Relaxed structures from a DFT study of atomic Br adsorbed on Al/Sc-terminated Al3Sc(111) precovered with 13.8 Al per nm²

They can include metastable forms and reference structures, such as a clean host or a free molecule. Learned potentials proposed many of the starting structures, and made any amorphous part.

A slab (Al64BrSc16), relaxed in rev-vdW-DF2 with the first 32 atoms held:
81
Lattice="11.5808 0 0 -5.7904 10.0292 0 0 0 25" pbc="T T F"
Sc 0 0 6
Al 2.895 0 6
Sc 5.79 0 6
Al 8.686 0 6
Al -1.448 2.507 6
Al 1.448 2.507 6
Al 4.343 2.507 6
Al 7.238 2.507 6
Sc -2.895 5.015 6
Al 0 5.015 6
Sc 2.895 5.015 6
Al 5.79 5.015 6
Al -4.343 7.522 6
Al -1.448 7.522 6
Al 1.448 7.522 6
Al 4.343 7.522 6
Al 1.448 0.836 8.364
Al 4.343 0.836 8.364
Al 7.238 0.836 8.364
Al 10.133 0.836 8.364
Sc 0 3.343 8.364
Al 2.895 3.343 8.364
Sc 5.79 3.343 8.364
Al 8.686 3.343 8.364
Al -1.448 5.85 8.364
Al 1.448 5.85 8.364
Al 4.343 5.85 8.364
Al 7.238 5.85 8.364
Sc -2.895 8.358 8.364
Al 0 8.358 8.364
Sc 2.895 8.358 8.364
Al 5.79 8.358 8.364
Al -0.005 1.692 10.741
Al -1.451 4.179 10.737
Al 1.434 4.175 10.741
Al 4.346 4.176 10.732
Al 7.22 4.172 10.739
Al -2.898 6.716 10.741
Sc -0.003 6.685 10.733
Al 2.893 6.711 10.736
Sc 5.786 6.69 10.744
Al -4.339 9.197 10.738
Al 1.443 9.199 10.744
Al 4.328 9.194 10.741
Sc 2.89 1.677 10.752
Al 5.787 1.688 10.761
Sc 8.679 1.679 10.755
Al -1.457 9.192 10.753
Sc 2.894 5.034 13.037
Sc 8.667 5.034 13.046
Sc -0.009 0.028 13.062
Sc 5.783 0.015 13.136
Al 1.447 7.523 13.149
Al -1.458 2.527 13.217
Al 1.441 2.533 13.22
Al 4.342 2.528 13.199
Al 7.214 2.532 13.22
Al -0.003 5.024 13.18
Al 5.784 5.047 13.157
Al -4.343 7.546 13.176
Al -1.456 7.527 13.162
Al 4.33 7.55 13.186
Al -2.911 10.026 13.15
Al 2.903 10.024 13.151
Al 2.92 3.349 15.535
Al 8.66 3.348 15.535
Al -1.419 5.859 15.525
Al 1.442 5.863 15.539
Al 4.358 5.956 15.518
Al 7.245 5.961 15.539
Al -0.011 8.265 15.462
Al 5.784 8.363 15.525
Al 4.255 0.779 15.575
Al 7.323 0.837 15.559
Al 1.471 0.896 15.551
Al 10.124 0.893 15.574
Al 5.832 3.563 15.579
Al 0.046 3.35 15.737
Al -2.862 8.325 15.658
Al 2.936 8.355 15.665
Br 5.824 1.103 17.694

A slab (Al64BrSc16), relaxed in rev-vdW-DF2 with the first 32 atoms held:
81
Lattice="11.5808 0 0 -5.7904 10.0292 0 0 0 25" pbc="T T F"
Sc 0 0 6
Al 2.895 0 6
Sc 5.79 0 6
Al 8.686 0 6
Al -1.448 2.507 6
Al 1.448 2.507 6
Al 4.343 2.507 6
Al 7.238 2.507 6
Sc -2.895 5.015 6
Al 0 5.015 6
Sc 2.895 5.015 6
Al 5.79 5.015 6
Al -4.343 7.522 6
Al -1.448 7.522 6
Al 1.448 7.522 6
Al 4.343 7.522 6
Al 1.448 0.836 8.364
Al 4.343 0.836 8.364
Al 7.238 0.836 8.364
Al 10.133 0.836 8.364
Sc 0 3.343 8.364
Al 2.895 3.343 8.364
Sc 5.79 3.343 8.364
Al 8.686 3.343 8.364
Al -1.448 5.85 8.364
Al 1.448 5.85 8.364
Al 4.343 5.85 8.364
Al 7.238 5.85 8.364
Sc -2.895 8.358 8.364
Al 0 8.358 8.364
Sc 2.895 8.358 8.364
Al 5.79 8.358 8.364
Al 5.784 1.687 10.741
Sc 8.675 1.677 10.729
Al -1.441 4.173 10.73
Al 1.436 4.171 10.746
Al 4.345 4.178 10.736
Al 7.221 4.176 10.742
Al -2.898 6.707 10.74
Sc -0.006 6.69 10.742
Al 2.896 6.7 10.746
Al -4.345 9.195 10.747
Al -1.467 9.185 10.739
Al 1.456 9.19 10.729
Al -0.002 1.681 10.751
Sc 2.893 1.669 10.756
Sc 5.791 6.69 10.756
Al 4.333 9.19 10.751
Sc -2.893 5.021 13.036
Sc -0.004 10.023 13.035
Al 8.673 0.006 13.142
Sc 11.575 0.003 13.13
Al 10.122 2.514 13.143
Sc 2.901 5.011 13.069
Al 1.432 2.525 13.166
Al 4.347 2.501 13.211
Al 7.229 2.512 13.186
Al 0.011 5.002 13.17
Al 5.797 5.013 13.211
Al -4.324 7.525 13.204
Al -1.431 7.512 13.17
Al 1.464 7.519 13.17
Al 4.32 7.526 13.166
Al -2.888 10.011 13.204
Al 4.325 0.804 15.547
Al 7.24 0.867 15.512
Al 10.042 0.887 15.465
Al 8.659 3.324 15.512
Al -1.358 5.813 15.518
Al 1.457 5.844 15.539
Al 7.256 5.88 15.548
Al 0.076 8.298 15.518
Al 1.444 0.924 15.554
Al 2.903 3.292 15.552
Al 4.391 5.868 15.552
Al -2.684 8.235 15.589
Al 5.712 8.315 15.554
Al 0.018 3.347 15.66
Al 5.825 3.322 15.721
Al 2.9 8.339 15.66
Br -4.878 9.502 17.693

A slab (Al64BrSc16), relaxed in rev-vdW-DF2 with the first 32 atoms held:
81
Lattice="11.5808 0 0 -5.7904 10.0292 0 0 0 25" pbc="T T F"
Sc 0 0 6
Al 2.895 0 6
Sc 5.79 0 6
Al 8.686 0 6
Al -1.448 2.507 6
Al 1.448 2.507 6
Al 4.343 2.507 6
Al 7.238 2.507 6
Sc -2.895 5.015 6
Al 0 5.015 6
Sc 2.895 5.015 6
Al 5.79 5.015 6
Al -4.343 7.522 6
Al -1.448 7.522 6
Al 1.448 7.522 6
Al 4.343 7.522 6
Al 1.448 0.836 8.364
Al 4.343 0.836 8.364
Al 7.238 0.836 8.364
Al 10.133 0.836 8.364
Sc 0 3.343 8.364
Al 2.895 3.343 8.364
Sc 5.79 3.343 8.364
Al 8.686 3.343 8.364
Al -1.448 5.85 8.364
Al 1.448 5.85 8.364
Al 4.343 5.85 8.364
Al 7.238 5.85 8.364
Sc -2.895 8.358 8.364
Al 0 8.358 8.364
Sc 2.895 8.358 8.364
Al 5.79 8.358 8.364
Al -0.006 1.687 10.741
Sc 2.885 1.678 10.729
Al -1.445 4.177 10.736
Al 1.431 4.177 10.741
Al 4.35 4.173 10.73
Al 7.227 4.171 10.746
Al -2.895 6.7 10.746
Al 2.893 6.707 10.739
Sc 5.784 6.69 10.741
Al -4.335 9.19 10.729
Al 1.446 9.195 10.747
Al 4.324 9.185 10.74
Al 5.788 1.682 10.751
Sc 8.683 1.669 10.756
Sc 0.001 6.69 10.756
Al -1.457 9.19 10.751
Sc 2.898 5.021 13.035
Sc 5.787 10.024 13.035
Al 2.883 0.007 13.142
Sc 5.784 0.004 13.129
Al 4.331 2.514 13.142
Sc -2.889 5.011 13.069
Al -1.443 2.502 13.211
Al 1.438 2.513 13.185
Al 7.223 2.525 13.166
Al 0.007 5.013 13.211
Al 5.801 5.002 13.17
Al -4.326 7.519 13.17
Al -1.471 7.526 13.166
Al 1.466 7.525 13.205
Al 4.359 7.513 13.17
Al 2.902 10.011 13.205
Al 10.116 0.805 15.547
Al 1.45 0.868 15.512
Al 4.252 0.888 15.465
Al 2.868 3.326 15.512
Al 4.431 5.814 15.518
Al 7.247 5.844 15.538
Al 1.466 5.881 15.548
Al 5.866 8.299 15.518
Al 7.235 0.924 15.553
Al 8.694 3.291 15.552
Al -1.399 5.868 15.551
Al 3.104 8.236 15.589
Al -0.08 8.316 15.553
Al 0.035 3.323 15.721
Al 5.808 3.347 15.66
Al -2.891 8.34 15.661
Br 0.916 9.5 17.691
